Relaxed structures from a DFT study of interstitial O in amorphous Ga-Zn oxide (Ga:Zn = 1:5)

They can include metastable forms and reference structures, such as a clean host or a free molecule. Learned potentials proposed many of the starting structures, and made any amorphous part.

A periodic cell (Ga12O79Zn60), relaxed in r2SCAN:
151
Lattice="12.2873 0 0 0 12.2873 0 0 0 12.2873" pbc="T T T"
Zn 10.153 3.298 0.042
O 5.472 3.935 0.026
Zn 8.337 0.636 0.057
Zn 11.373 5.882 0.054
O 7.113 8.633 0.062
O 9.768 7.056 0.324
Zn 11.466 0.627 0.37
O 0.98 6.264 0.424
Zn 2.339 11.947 0.36
O 4.938 10.958 0.546
Zn 3.82 9.544 0.811
O 3.58 1.116 0.919
O 8.745 2.325 0.978
Zn 8.742 5.545 1.105
O 4.164 6.028 1.114
O 12.219 8.843 1.104
O 1.685 3.432 1.156
Zn 2.414 5.199 1.334
Zn 9.185 10.263 1.271
O 7.692 11.547 1.284
O 10.633 11.49 1.404
O 10.658 4.67 1.456
Zn 1.385 7.654 1.696
Zn 5.557 4.726 1.827
Zn 10.646 7.909 1.849
Zn 7.175 8.039 1.947
O 7.162 6.011 2.021
Zn 4.609 12.135 2.018
O 11.769 1.542 2.148
Zn 12.214 3.414 2.103
O 2.941 8.59 2.108
Zn 12.139 10.487 2.122
O 1.619 11.353 2.104
Zn 2.909 2.353 2.252
O 8.987 8.777 2.511
Zn 4.236 7.201 2.772
O 5.577 8.622 2.787
Zn 8.53 2.646 2.925
O 5.884 0.981 2.96
O 4.292 3.534 2.999
Ga 7.323 12.113 3.033
Zn 10.397 0.274 3.07
Zn 0.821 0.482 3.232
O 2.326 6.178 3.154
Zn 2.387 10.005 3.348
O 6.959 3.652 3.524
O 11.079 6.928 3.522
Zn 10.621 5.044 3.553
O 8.708 0.81 3.677
O 3.99 11.116 3.667
O 0.26 4.361 3.77
O 2.245 1.575 3.941
Ga 5.575 2.522 3.932
O 11.772 11.427 3.858
Zn 7.023 5.598 4.005
O 9.948 3.354 4.054
Zn 0.653 6.323 4.114
Ga 5.287 9.812 4.143
Zn 3.475 4.918 4.184
O 6.888 10.758 4.211
O 5.071 6.041 4.316
Zn 9.477 8.055 4.305
O 1.282 8.994 4.547
Zn 1.15 3.012 4.823
O 8.412 6.559 4.878
Zn 3.163 0.148 5.004
Zn 0.19 10.368 5.312
O 9.785 9.54 5.529
O 5.011 2.022 5.649
Ga 10.331 2.447 5.565
O 4.674 8.859 5.579
O 2.646 4.024 5.7
Zn 8.059 10.462 5.668
O 1.236 12.113 5.943
Zn 4.888 6.969 6.028
O 12.111 2.373 6.107
O 0.593 6.489 6.063
Zn 2.007 8.169 6.118
O 10.176 0.629 6.244
O 4.126 11.579 6.529
O 8.78 2.806 6.587
Ga 3.777 2.92 6.727
Zn 8 6.849 6.72
Zn 11.198 6.541 6.771
Ga 11.91 0.24 6.854
Zn 5.602 0.446 6.886
O 7.431 11.947 6.914
Zn 1.892 5.33 7.027
O 7.908 8.897 7.03
O 3.135 6.841 7.073
O 11.771 10.633 7.149
Ga 8.639 1.018 7.242
Ga 10.195 9.634 7.338
Zn 4.279 9.707 7.254
O 6.226 6.531 7.359
Zn 2.345 11.595 7.447
O 9.617 5.836 7.531
O 2.146 9.566 7.497
O 2.646 1.751 7.585
Zn 0.833 2.5 7.847
Ga 9.068 4.047 7.963
O 11.133 8.15 8.003
O 6.779 9.216 7.95
O 4.274 4.041 8.071
Zn 5.871 4.928 8.417
O 12.096 0.941 8.614
O 1.213 4.268 8.557
Zn 0.477 9.317 8.551
O 5.428 1.075 8.732
O 10.551 3.354 8.744
O 9.488 10.631 8.736
Zn 7.564 10.753 8.743
O 7.575 4.244 8.929
O 8.485 1.286 9.036
Zn 3.136 7.393 8.954
Zn 6.071 7.74 9.041
O 4.418 8.912 9.085
Zn 3.571 1.198 9.277
Zn 10.302 6.932 9.299
O 2.597 11.766 9.373
Zn 2.989 4.134 9.535
Zn 10.429 1.69 9.714
Zn 11.889 4.276 9.74
Ga 6.842 0.89 9.855
O 8.556 7.345 9.929
O 1.516 8.329 9.97
Zn 3.092 9.97 10.027
Zn 0.774 12.158 9.962
O 5.91 6.182 10.163
O 12.026 10.47 10.207
Zn 7.772 5.575 10.336
O 3.06 5.915 10.319
O 11.656 6.078 10.391
Ga 10.223 10.923 10.412
O 7.13 11.417 10.446
O 3.074 2.538 10.665
Zn 1.287 6.583 10.8
O 10.055 0.377 11.16
O 11.733 3.01 11.274
O 6.587 1.565 11.532
Ga 8.685 8.18 11.545
Zn 4.687 5.74 11.556
Zn 0.642 9.378 11.587
O 0.883 0.6 11.748
Zn 1.366 2.501 11.736
O 8.65 4.553 11.702
O 9.582 9.766 11.657
O 2.425 10.155 11.826
Zn 4.608 2.219 11.967
Zn 7.278 3.278 12.107
Zn 6.598 10.503 12.079

A periodic cell (Ga12O79Zn60), relaxed in HSE06:
151
Lattice="12.2873 0 0 0 12.2873 0 0 0 12.2873" pbc="T T T"
Zn 10.138 3.311 0.042
O 5.471 3.933 0.033
Zn 11.381 5.883 0.048
Zn 8.327 0.643 0.061
O 7.129 8.637 0.064
O 9.781 7.061 0.328
Zn 11.467 0.627 0.358
O 0.983 6.276 0.425
Zn 2.341 11.95 0.36
O 4.943 10.945 0.566
Zn 3.811 9.537 0.79
O 3.59 1.114 0.923
O 8.736 2.328 0.981
Zn 8.741 5.559 1.088
O 4.167 6.027 1.115
O 12.228 8.841 1.119
O 1.703 3.432 1.154
Zn 2.409 5.209 1.331
Zn 9.186 10.268 1.262
O 7.696 11.552 1.29
O 10.642 11.485 1.393
O 10.663 4.67 1.45
Zn 1.388 7.651 1.72
Zn 5.553 4.729 1.828
Zn 10.654 7.905 1.86
Zn 7.18 8.041 1.946
O 7.168 6.009 2.024
Zn 4.616 12.134 2.025
O 11.772 1.544 2.133
Zn 12.228 3.411 2.081
O 2.953 8.587 2.103
Zn 12.144 10.493 2.123
O 1.628 11.346 2.102
Zn 2.921 2.353 2.253
O 8.999 8.782 2.505
Zn 4.247 7.204 2.764
O 5.59 8.618 2.802
Zn 8.527 2.637 2.939
Zn 10.404 0.276 3.05
O 5.889 0.975 2.978
O 4.297 3.532 3.006
Ga 7.327 12.11 3.038
O 2.304 6.181 3.148
Zn 0.821 0.481 3.211
Zn 2.404 9.998 3.342
O 6.957 3.649 3.532
Zn 10.63 5.024 3.529
O 11.075 6.915 3.528
O 8.715 0.8 3.667
O 3.998 11.112 3.676
O 0.26 4.338 3.761
O 2.242 1.568 3.935
Ga 5.578 2.522 3.935
O 11.774 11.436 3.854
Zn 7.018 5.599 4.006
O 9.943 3.352 4.066
Zn 0.639 6.284 4.128
Ga 5.296 9.811 4.144
Zn 3.47 4.924 4.171
O 6.894 10.755 4.21
O 5.059 6.044 4.315
Zn 9.467 8.055 4.299
O 1.293 9.014 4.557
Zn 1.152 3.001 4.828
O 8.392 6.575 4.886
Zn 3.158 0.145 5.004
Zn 0.194 10.386 5.306
O 9.771 9.531 5.542
Ga 10.332 2.454 5.574
O 4.698 8.868 5.586
O 5.02 2.038 5.652
O 2.648 4.026 5.693
Zn 8.048 10.453 5.68
Zn 4.883 6.975 6.027
O 1.222 12.128 5.952
O 12.105 2.385 6.111
O 0.589 6.481 6.067
Zn 1.986 8.165 6.126
O 10.175 0.644 6.251
O 4.116 11.584 6.535
O 8.785 2.812 6.594
Ga 3.78 2.93 6.719
Zn 7.996 6.856 6.728
Zn 11.195 6.558 6.775
Ga 11.897 0.237 6.86
Zn 5.594 0.452 6.887
O 7.429 11.956 6.912
Zn 1.893 5.324 7.023
O 3.127 6.843 7.075
O 7.895 8.898 7.061
O 11.767 10.636 7.143
Ga 8.631 1.026 7.233
Zn 4.261 9.706 7.249
Ga 10.198 9.637 7.336
O 6.219 6.535 7.357
Zn 2.333 11.588 7.44
O 9.621 5.832 7.533
O 2.134 9.563 7.507
O 2.652 1.762 7.572
Zn 0.837 2.493 7.835
Ga 9.069 4.052 7.966
O 11.13 8.155 8.004
O 6.813 9.215 7.972
O 4.279 4.04 8.063
Zn 5.871 4.935 8.415
O 12.092 0.94 8.611
O 1.209 4.26 8.556
Zn 0.466 9.315 8.565
O 5.428 1.073 8.733
O 9.501 10.628 8.738
Zn 7.582 10.769 8.745
O 10.536 3.354 8.759
O 7.575 4.247 8.921
O 8.477 1.274 9.025
Zn 3.129 7.393 8.957
Zn 6.054 7.741 9.032
O 4.408 8.909 9.081
Zn 3.567 1.198 9.26
Zn 10.31 6.928 9.301
O 2.585 11.771 9.363
Zn 2.988 4.127 9.52
Zn 10.416 1.675 9.694
Zn 11.888 4.258 9.746
Ga 6.838 0.89 9.851
O 8.577 7.334 9.951
O 1.512 8.325 9.98
Zn 3.076 9.975 10.007
Zn 0.768 12.159 9.964
O 5.908 6.187 10.163
O 12.025 10.47 10.214
Zn 7.767 5.576 10.326
O 3.058 5.904 10.316
O 11.664 6.065 10.386
Ga 10.226 10.921 10.414
O 7.116 11.421 10.441
O 3.079 2.534 10.658
Zn 1.291 6.575 10.801
O 10.053 0.373 11.153
O 11.736 3.017 11.296
O 6.589 1.569 11.52
Zn 4.685 5.731 11.553
Ga 8.697 8.18 11.552
Zn 0.648 9.379 11.595
O 0.888 0.6 11.746
Zn 1.373 2.497 11.739
O 8.636 4.557 11.703
O 9.583 9.767 11.651
O 2.431 10.16 11.815
Zn 4.608 2.22 11.961
Zn 7.274 3.275 12.115
Zn 6.597 10.508 12.081

A periodic cell (Ga12O79Zn60, charge -1, net moment 1 μB), relaxed in HSE06:
151
Lattice="12.2873 0 0 0 12.2873 0 0 0 12.2873" pbc="T T T"
Zn 11.461 5.691 0.046
O 7.117 8.507 0.025
Zn 8.251 0.619 0.082
O 9.84 6.996 0.313
Zn 2.308 12.092 0.358
Zn 11.399 0.625 0.459
O 1.017 6.255 0.454
O 5.188 10.935 0.575
Zn 3.923 9.596 0.752
O 3.731 1.081 0.938
O 8.751 2.31 0.854
Zn 8.756 5.535 1.092
O 4.197 5.995 1.056
O 0.02 8.866 1.125
O 7.52 11.464 1.112
O 1.706 3.401 1.285
Zn 2.436 5.173 1.322
O 10.56 4.662 1.53
Zn 9.04 10.328 1.498
O 10.546 11.498 1.496
Zn 5.588 4.685 1.73
Zn 1.405 7.616 1.767
Zn 10.683 7.921 1.778
Zn 7.171 8.004 1.93
O 7.149 5.996 1.978
O 2.997 8.605 1.979
O 1.573 11.397 2.04
Zn 4.892 12.163 2.02
Zn 12.124 3.423 2.141
Zn 12.094 10.491 2.118
O 11.741 1.521 2.222
Zn 2.955 2.299 2.267
O 8.987 8.722 2.579
Zn 4.249 7.174 2.686
Zn 8.535 2.543 2.83
O 5.585 8.58 2.811
O 4.285 3.577 2.95
O 2.333 6.215 3.127
Zn 0.808 0.472 3.246
Zn 2.399 10.027 3.199
Zn 10.416 0.202 3.268
O 5.809 0.905 3.336
O 8.632 0.668 3.393
O 6.946 3.585 3.384
O 11.146 6.991 3.469
Zn 10.451 5.105 3.608
O 4.007 11.097 3.601
O 0.171 4.387 3.793
O 2.237 1.572 3.945
Zn 7.034 5.496 3.937
O 11.824 11.315 3.892
Ga 5.523 2.61 3.964
O 9.922 3.294 3.975
Zn 0.643 6.287 4.141
Ga 5.197 9.752 4.145
Ga 7.181 0.031 4.223
Zn 3.493 4.962 4.157
O 5.124 6.026 4.319
Zn 9.506 7.87 4.275
O 1.472 9.015 4.53
O 6.844 10.528 4.482
O 8.666 6.128 4.699
Zn 1.168 3.075 4.795
Zn 3.198 0.151 4.966
Zn 0.392 10.322 5.354
Ga 10.414 2.567 5.532
O 4.833 2.271 5.636
O 4.498 8.84 5.594
O 2.586 4.167 5.679
O 7.155 0.732 5.923
O 10.309 0.696 5.862
O 1.281 12.118 5.947
O 0.621 6.544 6.045
Zn 4.957 6.955 6.032
Zn 7.662 9.782 6.033
O 12.169 2.486 6.124
Zn 2.368 8.332 6.101
O 9.224 8.509 6.136
O 4.178 11.637 6.519
Zn 8.3 6.634 6.572
Ga 11.899 0.234 6.721
O 9.044 2.778 6.722
Zn 5.485 0.762 6.837
Ga 3.666 3.104 6.756
Zn 11.27 6.656 6.833
Ga 8.697 0.712 6.903
O 11.646 10.65 6.98
O 8.772 11.068 7.002
Zn 1.849 5.442 7.05
O 3.228 6.843 7.122
O 6.473 6.566 7.197
Zn 4.73 9.861 7.301
Ga 10.133 9.708 7.416
Zn 2.4 11.519 7.429
O 2.62 1.872 7.611
O 9.774 5.735 7.615
O 2.05 9.594 7.562
O 6.641 9.394 7.662
Zn 0.789 2.509 7.859
O 11.242 8.196 8.04
Ga 9.143 3.975 8.084
O 4.285 4.149 8.095
Zn 5.924 5.02 8.329
O 11.993 0.899 8.517
O 1.178 4.295 8.564
Zn 0.493 9.235 8.647
O 8.423 0.943 8.748
O 5.369 1.098 8.719
Zn 7.798 10.523 8.735
Zn 6.201 7.865 8.84
O 7.569 4.242 8.912
Zn 3.257 7.404 9.002
O 4.445 8.946 9.094
O 10.398 3.282 9.21
O 9.592 9.984 9.199
Zn 3.52 1.243 9.26
Zn 10.353 7.042 9.332
O 2.532 11.839 9.354
Zn 10.209 1.408 9.505
Zn 2.967 4.162 9.531
Ga 6.827 0.744 9.719
Zn 11.884 4.321 9.774
O 8.584 7.37 9.944
Zn 3.091 10.034 9.93
O 5.904 6.299 10.012
Zn 0.715 12.225 9.957
O 1.631 8.392 10.1
Zn 7.758 5.631 10.27
O 3.067 5.925 10.335
O 12.126 10.494 10.346
O 6.971 11.265 10.25
O 11.711 6.16 10.377
O 3.049 2.568 10.688
Ga 10.316 10.775 10.661
Zn 1.308 6.619 10.835
O 10.038 0.305 11.158
O 6.639 1.517 11.372
Zn 4.741 5.778 11.47
O 11.906 3.535 11.598
Ga 8.76 8.138 11.588
O 8.61 4.601 11.659
Zn 0.845 9.427 11.679
O 0.802 0.723 11.752
Zn 1.356 2.614 11.808
O 2.618 10.332 11.813
Zn 4.626 2.228 11.898
Zn 7.299 3.253 11.891
O 9.602 9.714 11.945
Zn 6.728 10.359 11.895
O 5.508 3.93 12.199
Zn 10.116 3.346 12.255

A periodic cell (Ga12O79Zn60, charge -1, net moment 1 μB), relaxed in HSE06:
151
Lattice="12.2873 0 0 0 12.2873 0 0 0 12.2873" pbc="T T T"
Zn 10.109 3.298 0.002
Zn 11.413 5.783 0.068
O 7.119 8.525 0.054
O 9.809 7.027 0.339
Zn 11.491 0.625 0.364
O 4.899 10.93 0.417
Zn 2.451 12.011 0.363
O 1.002 6.249 0.452
Zn 7.889 0.759 0.596
Zn 3.767 9.533 0.646
O 3.787 1.094 0.967
O 8.655 2.43 0.966
O 4.183 6.046 1.046
Zn 8.75 5.52 1.08
O 12.282 8.845 1.094
O 1.786 3.402 1.201
Zn 2.441 5.192 1.327
O 7.477 11.413 1.279
Zn 9.072 10.386 1.417
O 10.636 11.488 1.403
O 10.594 4.655 1.474
Zn 5.557 4.743 1.708
Zn 1.407 7.637 1.736
Zn 10.67 7.967 1.803
Zn 7.201 8.009 1.944
Zn 4.999 12.059 1.939
Zn 12.225 3.404 2.016
O 7.152 5.959 1.989
O 2.996 8.598 2.009
Zn 12.171 10.51 2.062
O 1.647 11.39 2.065
O 11.799 1.525 2.153
Zn 2.984 2.292 2.251
O 9.008 8.768 2.567
Zn 4.255 7.199 2.708
O 4.336 3.575 2.93
O 5.64 8.543 2.88
Zn 8.562 2.643 2.962
Zn 10.452 0.239 3.099
O 2.365 6.227 3.128
Zn 2.476 10.044 3.23
Zn 0.843 0.466 3.251
O 5.886 0.882 3.279
O 8.725 0.761 3.508
Zn 10.625 5.079 3.513
O 11.139 6.982 3.479
O 6.984 3.576 3.602
O 0.293 4.409 3.639
O 4.09 11.106 3.615
O 11.812 11.344 3.843
O 2.257 1.586 3.939
Ga 5.536 2.567 3.949
O 10.002 3.362 4.016
Zn 6.998 5.506 3.968
Zn 3.497 4.943 4.14
Zn 0.681 6.324 4.124
Ga 7.249 0.025 4.206
Zn 9.453 7.861 4.249
Ga 5.25 9.751 4.166
O 5.099 6.025 4.331
O 1.474 9.011 4.509
O 6.901 10.532 4.529
Zn 1.163 3.098 4.754
O 8.561 6.221 4.752
Zn 3.422 0.273 4.896
Zn 0.416 10.374 5.275
O 4.75 2.087 5.571
Ga 10.431 2.633 5.593
O 4.505 8.837 5.597
O 2.619 4.136 5.667
O 7.184 0.629 5.973
O 0.593 6.488 6.034
Zn 4.921 6.942 6.032
O 1.165 12.171 5.961
O 10.3 0.784 6.056
O 12.154 2.79 6.142
Zn 2.36 8.332 6.076
O 9.158 8.555 6.136
Zn 7.606 9.794 6.117
O 4.17 11.637 6.508
Zn 8.232 6.655 6.598
O 8.937 2.872 6.668
Ga 3.671 3.035 6.725
Ga 11.829 0.106 6.822
Zn 11.258 6.545 6.833
Zn 5.519 0.683 6.905
O 11.61 10.536 6.92
Ga 8.657 0.934 7.002
Zn 1.835 5.389 7.034
O 3.186 6.83 7.102
O 6.418 6.586 7.238
O 8.772 11.126 7.162
Zn 4.586 9.844 7.309
Ga 10.159 9.551 7.378
Zn 2.374 11.617 7.369
O 2.076 9.639 7.506
O 2.635 1.826 7.614
O 9.719 5.762 7.628
O 6.559 9.422 7.693
Zn 0.792 2.475 7.814
O 4.325 4.085 8.047
Ga 9.114 4.004 8.089
O 11.227 8.117 8.057
Zn 5.917 5.012 8.353
O 12.041 0.869 8.527
O 1.211 4.26 8.577
Zn 0.51 9.214 8.564
O 5.425 1.041 8.774
O 8.426 1.069 8.832
Zn 6.089 7.853 8.845
Zn 7.613 10.442 8.871
O 7.564 4.253 8.958
Zn 3.166 7.385 8.982
O 9.504 10.122 9.044
O 10.467 3.297 9.059
O 4.383 8.915 9.097
Zn 3.557 1.206 9.273
O 2.556 11.818 9.312
Zn 10.363 6.943 9.358
Zn 10.291 1.475 9.533
Zn 3.004 4.125 9.496
Ga 6.872 0.752 9.837
Zn 11.935 4.226 9.819
O 8.614 7.416 9.941
Zn 3.05 10.025 9.929
O 5.91 6.302 10.03
O 1.562 8.282 10.005
Zn 0.748 12.166 9.974
O 12.078 10.421 10.18
Zn 7.767 5.685 10.275
O 3.076 5.885 10.316
O 11.696 6.062 10.414
O 7.045 11.298 10.397
Ga 10.31 10.847 10.581
O 3.103 2.55 10.662
Zn 1.31 6.543 10.827
O 10.271 0.333 11.059
O 6.597 1.563 11.467
Zn 4.721 5.789 11.465
O 11.877 3.281 11.556
O 8.658 4.613 11.623
Ga 8.741 8.173 11.598
Zn 0.695 9.348 11.577
O 0.943 0.635 11.748
O 2.406 10.241 11.742
Zn 1.421 2.528 11.77
Zn 7.287 3.331 11.843
O 9.63 9.739 11.831
Zn 4.63 2.246 11.924
Zn 6.617 10.412 12.077
O 5.499 3.981 12.186

A periodic cell (Ga12O79Zn60, charge -2), relaxed in r2SCAN:
151
Lattice="12.2873 0 0 0 12.2873 0 0 0 12.2873" pbc="T T T"
Zn 10.117 3.285 0.009
O 7.107 8.518 0.038
Zn 11.412 5.719 0.056
O 9.798 6.995 0.321
Zn 2.413 12.044 0.346
Zn 11.447 0.614 0.396
O 0.997 6.234 0.447
O 4.91 10.945 0.398
Zn 7.912 0.74 0.619
Zn 3.77 9.566 0.682
O 3.759 1.104 0.957
O 8.67 2.41 0.955
O 4.181 6.041 1.033
Zn 8.738 5.512 1.097
O 12.282 8.844 1.091
O 1.739 3.408 1.25
O 7.461 11.385 1.237
Zn 2.443 5.18 1.319
O 10.558 4.659 1.52
Zn 9.06 10.383 1.46
O 10.619 11.498 1.467
Zn 5.563 4.734 1.701
Zn 1.389 7.62 1.732
Zn 10.651 7.96 1.765
Zn 7.186 8.024 1.933
Zn 4.983 12.066 1.923
O 7.133 5.971 1.986
O 2.97 8.601 2.005
O 1.624 11.403 2.047
Zn 12.161 3.429 2.098
Zn 12.154 10.49 2.079
O 11.773 1.534 2.176
Zn 2.969 2.297 2.259
O 8.987 8.749 2.578
Zn 4.243 7.195 2.696
O 4.33 3.586 2.922
O 5.608 8.554 2.855
Zn 8.571 2.638 2.951
O 2.386 6.218 3.13
Zn 10.455 0.215 3.201
Zn 0.834 0.479 3.239
O 5.875 0.899 3.226
Zn 2.434 10.054 3.226
O 8.698 0.739 3.442
O 11.159 7.029 3.464
O 6.987 3.578 3.583
Zn 10.523 5.142 3.592
O 4.041 11.126 3.62
O 0.242 4.46 3.697
O 2.228 1.612 3.944
Ga 5.53 2.566 3.947
O 11.846 11.32 3.872
O 10.012 3.346 4.007
Zn 7.027 5.511 3.967
Zn 0.683 6.373 4.111
Ga 7.218 0.037 4.186
Zn 3.518 4.951 4.157
Ga 5.21 9.763 4.156
O 5.132 6.027 4.336
Zn 9.495 7.9 4.27
O 1.474 8.982 4.505
O 6.863 10.542 4.484
O 8.67 6.156 4.693
Zn 1.154 3.136 4.755
Zn 3.308 0.254 4.956
Zn 0.42 10.321 5.324
O 4.711 2.09 5.557
Ga 10.438 2.617 5.592
O 4.495 8.839 5.602
O 2.614 4.159 5.674
O 7.156 0.746 5.902
O 10.355 0.746 5.943
O 1.258 12.137 5.949
O 0.622 6.525 6.032
Zn 4.959 6.955 6.04
Zn 2.38 8.318 6.08
O 9.175 8.521 6.137
Zn 7.634 9.811 6.054
O 12.176 2.742 6.153
O 4.193 11.632 6.529
Zn 8.29 6.651 6.562
O 8.979 2.796 6.697
Ga 3.664 3.047 6.734
Ga 11.891 0.142 6.778
Zn 11.272 6.574 6.828
Zn 5.531 0.709 6.889
Ga 8.689 0.738 6.927
Zn 1.843 5.417 7.046
O 11.634 10.575 6.957
O 8.761 11.089 7.026
O 3.224 6.827 7.109
O 6.473 6.566 7.208
Zn 4.686 9.857 7.319
Ga 10.101 9.666 7.421
Zn 2.405 11.555 7.413
O 2.057 9.61 7.507
O 2.622 1.844 7.632
O 9.743 5.73 7.614
O 6.613 9.405 7.676
Zn 0.786 2.498 7.855
O 11.229 8.146 8.011
Ga 9.12 3.969 8.084
O 4.321 4.102 8.059
Zn 5.929 5.019 8.331
O 12.041 0.879 8.514
O 1.201 4.292 8.58
Zn 0.49 9.222 8.574
O 8.426 0.973 8.784
O 5.411 1.091 8.757
Zn 7.768 10.523 8.77
Zn 6.186 7.879 8.854
O 7.559 4.222 8.956
Zn 3.204 7.402 8.986
O 10.44 3.27 9.13
O 4.415 8.933 9.098
O 9.556 9.93 9.198
Zn 3.551 1.221 9.283
Zn 10.347 7.036 9.335
O 2.561 11.823 9.341
Zn 10.248 1.42 9.519
Zn 3 4.143 9.51
Ga 6.858 0.719 9.81
Zn 11.9 4.283 9.79
O 8.573 7.38 9.936
O 5.909 6.303 10.004
O 1.59 8.303 10.012
Zn 3.085 10.024 9.959
Zn 0.737 12.186 9.978
O 12.121 10.435 10.214
Zn 7.768 5.651 10.28
O 3.073 5.903 10.321
O 6.975 11.242 10.307
O 11.678 6.122 10.394
Ga 10.325 10.779 10.62
O 3.074 2.569 10.677
Zn 1.295 6.563 10.818
O 10.258 0.297 11.073
O 6.592 1.534 11.455
Zn 4.732 5.801 11.454
O 11.888 3.445 11.591
O 8.65 4.592 11.636
Ga 8.742 8.176 11.582
Zn 0.717 9.344 11.593
O 0.896 0.689 11.752
Zn 1.382 2.582 11.791
Zn 7.288 3.299 11.805
O 2.412 10.271 11.759
Zn 4.624 2.241 11.917
O 9.679 9.7 11.939
Zn 6.616 10.403 12.012
O 5.502 3.974 12.17

A periodic cell (Ga12O79Zn60, charge -2), relaxed in HSE06:
151
Lattice="12.2873 0 0 0 12.2873 0 0 0 12.2873" pbc="T T T"
O 7.12 8.54 0.048
Zn 11.405 5.769 0.063
O 9.798 7.012 0.342
Zn 2.445 12.012 0.338
Zn 11.471 0.613 0.373
O 0.998 6.243 0.446
O 4.91 10.929 0.435
Zn 7.899 0.756 0.595
Zn 3.779 9.531 0.653
O 3.772 1.098 0.955
O 8.658 2.424 0.957
O 4.187 6.043 1.045
Zn 8.734 5.523 1.086
O 0.005 8.839 1.107
O 1.782 3.404 1.209
O 7.479 11.402 1.23
Zn 2.442 5.191 1.317
Zn 9.066 10.389 1.449
O 10.631 11.5 1.447
O 10.572 4.655 1.488
Zn 5.564 4.734 1.71
Zn 1.401 7.619 1.748
Zn 10.652 7.973 1.79
Zn 7.192 8.034 1.94
Zn 4.975 12.063 1.945
Zn 12.206 3.417 2.008
O 7.137 5.978 1.99
O 2.986 8.598 2.008
O 1.64 11.388 2.042
Zn 12.162 10.504 2.066
O 11.788 1.533 2.155
Zn 2.982 2.294 2.252
O 8.998 8.765 2.589
Zn 4.253 7.198 2.705
O 4.324 3.584 2.93
O 5.622 8.553 2.881
Zn 8.562 2.638 2.96
O 2.358 6.227 3.124
Zn 10.459 0.235 3.157
Zn 0.842 0.474 3.214
O 5.878 0.9 3.243
Zn 2.454 10.046 3.224
O 8.706 0.743 3.459
Zn 10.592 5.09 3.53
O 11.142 6.991 3.466
O 6.969 3.585 3.564
O 0.272 4.412 3.635
O 4.054 11.12 3.635
O 2.235 1.597 3.934
Ga 5.528 2.569 3.946
O 11.842 11.337 3.856
O 9.989 3.36 4.029
Zn 7.003 5.515 3.967
Zn 3.497 4.953 4.144
Zn 0.67 6.321 4.126
Ga 7.226 0.042 4.193
Ga 5.226 9.764 4.169
O 5.1 6.033 4.338
Zn 9.471 7.869 4.271
O 1.491 9.014 4.534
O 6.867 10.553 4.501
Zn 1.15 3.114 4.75
O 8.59 6.197 4.739
Zn 3.327 0.254 4.951
Zn 0.4 10.346 5.304
O 4.721 2.111 5.559
Ga 10.429 2.627 5.606
O 4.505 8.849 5.616
O 2.603 4.157 5.665
O 7.163 0.746 5.907
O 10.357 0.764 5.969
O 0.552 6.455 6.025
Zn 4.931 6.949 6.048
O 1.234 12.147 5.959
O 12.163 2.781 6.148
Zn 2.42 8.382 6.1
O 9.188 8.527 6.149
Zn 7.655 9.826 6.067
O 4.194 11.643 6.535
Zn 8.253 6.672 6.595
O 8.977 2.803 6.712
Ga 3.66 3.062 6.721
Ga 11.874 0.125 6.792
Zn 11.215 6.593 6.821
Zn 5.53 0.731 6.88
Ga 8.688 0.744 6.931
Zn 1.811 5.412 7.035
O 11.629 10.563 6.953
O 8.776 11.1 7.035
O 3.182 6.834 7.103
O 6.433 6.582 7.233
Zn 4.719 9.875 7.326
Ga 10.101 9.663 7.429
Zn 2.401 11.57 7.402
O 2.628 1.853 7.614
O 9.707 5.736 7.64
O 2.062 9.628 7.558
O 6.63 9.42 7.689
Zn 0.79 2.494 7.828
O 4.314 4.112 8.043
O 11.22 8.14 8.026
Ga 9.102 3.971 8.097
Zn 5.918 5.024 8.351
O 12.043 0.879 8.51
O 1.192 4.278 8.589
Zn 0.476 9.208 8.585
O 8.425 0.971 8.784
O 5.42 1.097 8.75
Zn 7.784 10.538 8.781
Zn 6.164 7.884 8.86
O 7.545 4.222 8.966
Zn 3.193 7.391 8.985
O 10.412 3.275 9.149
O 4.411 8.919 9.088
O 9.566 9.941 9.201
Zn 3.558 1.222 9.259
Zn 10.349 7.007 9.341
O 2.56 11.837 9.332
Zn 10.251 1.417 9.505
Zn 2.996 4.135 9.492
Ga 6.858 0.728 9.803
Zn 11.896 4.247 9.814
Zn 3.047 10.015 9.9
O 5.907 6.308 10.023
O 8.591 7.381 9.964
O 1.575 8.276 10.014
Zn 0.738 12.178 9.974
O 12.13 10.425 10.222
Zn 7.764 5.661 10.274
O 3.076 5.888 10.321
O 6.968 11.257 10.306
O 11.677 6.089 10.404
Ga 10.339 10.775 10.623
O 3.096 2.561 10.66
Zn 1.297 6.535 10.814
O 10.284 0.29 11.056
O 6.597 1.544 11.441
Zn 4.728 5.79 11.462
O 11.89 3.354 11.589
O 8.641 4.603 11.636
Ga 8.747 8.186 11.595
Zn 0.733 9.334 11.597
O 2.438 10.241 11.733
O 0.929 0.656 11.751
Zn 1.413 2.546 11.772
Zn 7.282 3.309 11.819
Zn 4.63 2.239 11.912
O 9.695 9.699 11.937
Zn 6.613 10.425 12.019
O 5.5 3.971 12.186
Zn 10.101 3.306 12.278
